Relaxed point defects in Ca2HfO4 (Pbam)

Each is one defect in a periodic cell, named by the atoms that it adds and removes. Nearby atoms may have rearranged, and its site needn't be the most stable one. Unless it was free, the lattice is the bulk crystal's, which may come from another functional.

One O vacancy (Ca24Hf12O47), loosely relaxed in r2SCAN:
83
Lattice="5.7093 0 9.7891 -5.7093 0 9.7891 5.7093 -9.8473 0" pbc="T T T"
O 4.924 -7.961 1.638
Hf 2.86 -4.928 1.631
O 0.781 -1.889 1.628
Hf -0.026 -0.015 1.674
O 6.981 -9.405 3.291
Ca 3.228 -8.061 3.274
O 4.146 -5.369 3.263
O 1.566 -4.49 3.258
Ca 2.474 -1.761 3.252
O -1.303 -0.435 3.281
Hf 5.707 -9.844 4.919
O 4.917 -7.951 4.907
O 2.067 -6.818 4.896
Hf 2.854 -4.923 4.893
O 3.636 -3.027 4.884
O 0.777 -1.898 4.892
O 7.003 -9.414 6.528
Ca 3.219 -8.088 6.544
Ca 0.382 -6.707 6.521
Ca 6.082 -6.697 6.526
O 4.15 -5.346 6.523
O 1.568 -4.473 6.521
Ca 5.332 -3.158 6.513
Ca -0.384 -3.147 6.526
Ca 2.469 -1.789 6.514
O -1.289 -0.439 6.542
O 4.931 -7.951 8.162
O 2.077 -6.8 8.153
O 7.782 -6.821 8.154
Hf 2.857 -4.91 8.153
O -2.066 -3.034 8.151
O 3.648 -3.012 8.153
O 0.793 -1.899 8.154
Hf 0.008 -0.002 8.168
O 7.024 -9.413 9.785
Ca 3.24 -8.06 9.785
Ca 8.96 -8.061 9.786
Ca 0.387 -6.71 9.786
Ca 6.097 -6.692 9.786
O -1.563 -5.372 9.786
O 4.149 -5.354 9.785
O 1.574 -4.468 9.786
O 7.283 -4.479 9.786
Ca -0.371 -3.146 9.785
Ca 5.34 -3.136 9.786
Ca -3.217 -1.799 9.786
Ca 2.483 -1.773 9.786
O -1.261 -0.462 9.785
O 4.474 -0.428 9.786
O 4.932 -7.951 11.408
O 2.077 -6.801 11.418
O 7.782 -6.82 11.417
Hf 2.858 -4.911 11.417
O -2.065 -3.034 11.421
O 3.647 -3.012 11.419
O 0.792 -1.899 11.417
Hf 0.007 -0.003 11.405
O 7.003 -9.413 13.042
Ca 3.221 -8.09 13.027
Ca 6.082 -6.698 13.045
O 4.151 -5.346 13.047
O 1.569 -4.474 13.049
Ca -0.383 -3.148 13.046
O -1.291 -0.437 13.028
Ca 0.382 -6.708 13.051
Ca 5.332 -3.157 13.059
Ca 2.468 -1.788 13.058
Hf 5.709 -9.844 14.653
O 4.917 -7.951 14.665
O 2.069 -6.818 14.674
Hf 2.855 -4.922 14.678
O 3.636 -3.026 14.688
O 0.776 -1.899 14.68
O 6.98 -9.407 16.278
Ca 3.228 -8.062 16.298
O 4.146 -5.368 16.308
O 1.566 -4.491 16.313
Ca 2.473 -1.759 16.32
O -1.302 -0.435 16.29
O 4.924 -7.96 17.933
Hf 2.86 -4.928 17.941
O 0.781 -1.888 17.943
Hf -0.029 -0.014 17.902

One O vacancy (Ca24Hf12O47, charge +1, atomic moments summing to 0.4 μB), loosely relaxed in r2SCAN:
83
Lattice="5.7093 0 9.7891 -5.7093 0 9.7891 5.7093 -9.8473 0" pbc="T T T"
O 4.948 -7.971 1.616
Hf 2.866 -4.928 1.635
O 0.806 -1.856 1.606
Hf -0.108 -0.045 1.748
O 6.961 -9.407 3.272
Ca 3.223 -8.039 3.276
O 4.147 -5.38 3.263
O 1.569 -4.485 3.256
Ca 2.476 -1.766 3.257
O -1.331 -0.446 3.279
O 4.917 -7.955 4.9
O 2.066 -6.82 4.898
Hf 2.855 -4.925 4.892
O 3.639 -3.031 4.887
O 0.77 -1.894 4.886
Hf 5.724 -9.835 4.952
O 7.004 -9.412 6.527
Ca 3.225 -8.081 6.535
Ca 0.386 -6.717 6.523
Ca 6.082 -6.689 6.524
O 4.148 -5.354 6.524
O 1.571 -4.473 6.526
Ca -0.386 -3.155 6.524
Ca 5.335 -3.175 6.51
Ca 2.452 -1.815 6.516
O -1.295 -0.428 6.538
Hf 2.86 -4.916 8.15
Hf 5.709 -9.845 8.169
O 4.946 -7.938 8.155
O 2.075 -6.818 8.167
O 7.793 -6.82 8.155
O -2.057 -3.034 8.15
O 3.658 -3.018 8.156
O 0.782 -1.894 8.16
O 7.011 -9.418 9.785
Ca 8.959 -8.063 9.786
Ca 3.309 -7.974 9.786
Ca 0.376 -6.655 9.786
Ca 6.127 -6.675 9.786
O -1.56 -5.367 9.786
O 4.143 -5.385 9.785
O 1.578 -4.471 9.785
O 7.293 -4.464 9.785
Ca -0.359 -3.16 9.786
Ca 5.342 -3.136 9.786
Ca -3.196 -1.848 9.786
Ca 2.478 -1.777 9.785
O -1.302 -0.414 9.785
O 4.486 -0.43 9.786
Hf 5.709 -9.846 11.402
O 4.947 -7.939 11.416
O 2.075 -6.818 11.404
O 7.793 -6.82 11.417
Hf 2.86 -4.916 11.421
O -2.057 -3.034 11.421
O 3.657 -3.018 11.415
O 0.783 -1.894 11.412
O 7.004 -9.412 13.044
Ca 3.225 -8.082 13.037
Ca 0.386 -6.717 13.049
Ca 6.082 -6.689 13.047
O 4.148 -5.354 13.047
O 1.572 -4.474 13.045
Ca -0.386 -3.156 13.047
O -1.294 -0.428 13.033
Ca 5.335 -3.175 13.062
Ca 2.452 -1.815 13.055
Hf 5.725 -9.835 14.62
O 4.917 -7.955 14.672
O 2.066 -6.819 14.673
Hf 2.856 -4.924 14.68
O 3.639 -3.031 14.684
O 0.77 -1.895 14.685
O 6.961 -9.407 16.3
Ca 3.222 -8.039 16.296
O 4.147 -5.38 16.308
O 1.569 -4.485 16.315
Ca 2.476 -1.766 16.315
O -1.331 -0.446 16.292
Hf -0.109 -0.045 17.824
Hf 2.867 -4.928 17.936
O 4.948 -7.971 17.955
O 0.806 -1.856 17.966

One O vacancy (Ca24Hf12O47, charge +2), loosely relaxed in r2SCAN:
83
Lattice="5.7093 0 9.7891 -5.7093 0 9.7891 5.7093 -9.8473 0" pbc="T T T"
Hf 5.73 -9.843 1.628
O 4.912 -7.967 1.63
Hf 2.865 -4.942 1.629
O 0.806 -1.902 1.629
O 7.016 -9.407 3.265
Ca 3.221 -8.098 3.258
O 4.139 -5.379 3.282
O 1.578 -4.47 3.251
Ca 2.492 -1.781 3.253
O -1.253 -0.452 3.274
O 4.92 -7.968 4.899
O 2.055 -6.837 4.88
Hf 2.837 -4.947 4.916
O 3.633 -3.049 4.906
O 0.8 -1.899 4.882
Hf 0.022 -0.001 4.9
Ca 3.244 -8.07 6.534
Ca 0.374 -6.719 6.523
Ca 6.083 -6.72 6.525
O 4.13 -5.382 6.54
O 1.55 -4.496 6.527
Ca -0.375 -3.148 6.498
Ca 5.334 -3.148 6.548
Ca 2.474 -1.785 6.502
O -1.273 -0.455 6.549
O 7.015 -9.425 6.556
Hf 2.844 -4.915 8.148
O -2.075 -3.049 8.142
O 3.649 -3.023 8.139
Hf 0.005 -0.035 8.148
O 4.945 -7.981 8.208
O 2.062 -6.807 8.167
O 7.765 -6.837 8.167
O 0.784 -1.929 8.179
Ca -0.437 -3.273 9.672
Ca 2.575 -1.76 9.681
O 1.31 -9.407 9.782
Ca 8.933 -8.095 9.789
Ca 3.197 -8.033 9.767
Ca 0.361 -6.72 9.79
Ca 6.078 -6.587 9.761
O -1.57 -5.38 9.766
O 4.129 -5.314 9.798
O 7.287 -4.469 9.798
O 1.548 -4.436 9.806
Ca 5.341 -3.127 9.792
Ca -3.217 -1.78 9.794
O 4.454 -0.45 9.774
O 7.03 -9.57 9.885
O -1.247 -0.465 9.861
Hf 5.635 -9.624 11.42
O 4.92 -7.854 11.418
O 2.063 -6.796 11.419
O 7.758 -6.822 11.418
Hf 2.837 -4.902 11.42
O -1.94 -3.057 11.417
O 3.525 -2.944 11.417
O 7.033 -9.574 12.95
Ca 0.359 -6.721 13.047
O 4.131 -5.315 13.039
O 1.55 -4.427 13.031
Ca 5.342 -3.127 13.045
O -1.251 -0.465 12.974
Ca 3.197 -8.033 13.071
Ca 6.078 -6.587 13.076
Ca -0.439 -3.272 13.165
Ca 2.573 -1.765 13.155
O 4.945 -7.98 14.63
O 2.06 -6.806 14.669
Hf 2.845 -4.914 14.686
O 3.65 -3.023 14.698
O 0.782 -1.928 14.66
Hf 0.003 -0.034 14.684
O 7.011 -9.426 16.28
Ca 3.246 -8.069 16.303
O 4.128 -5.381 16.296
O 1.552 -4.497 16.309
Ca 2.474 -1.785 16.335
O -1.269 -0.454 16.287
O 4.922 -7.966 17.937
Hf 2.837 -4.947 17.922
Hf 0.022 0.001 17.942
O 0.799 -1.899 17.954
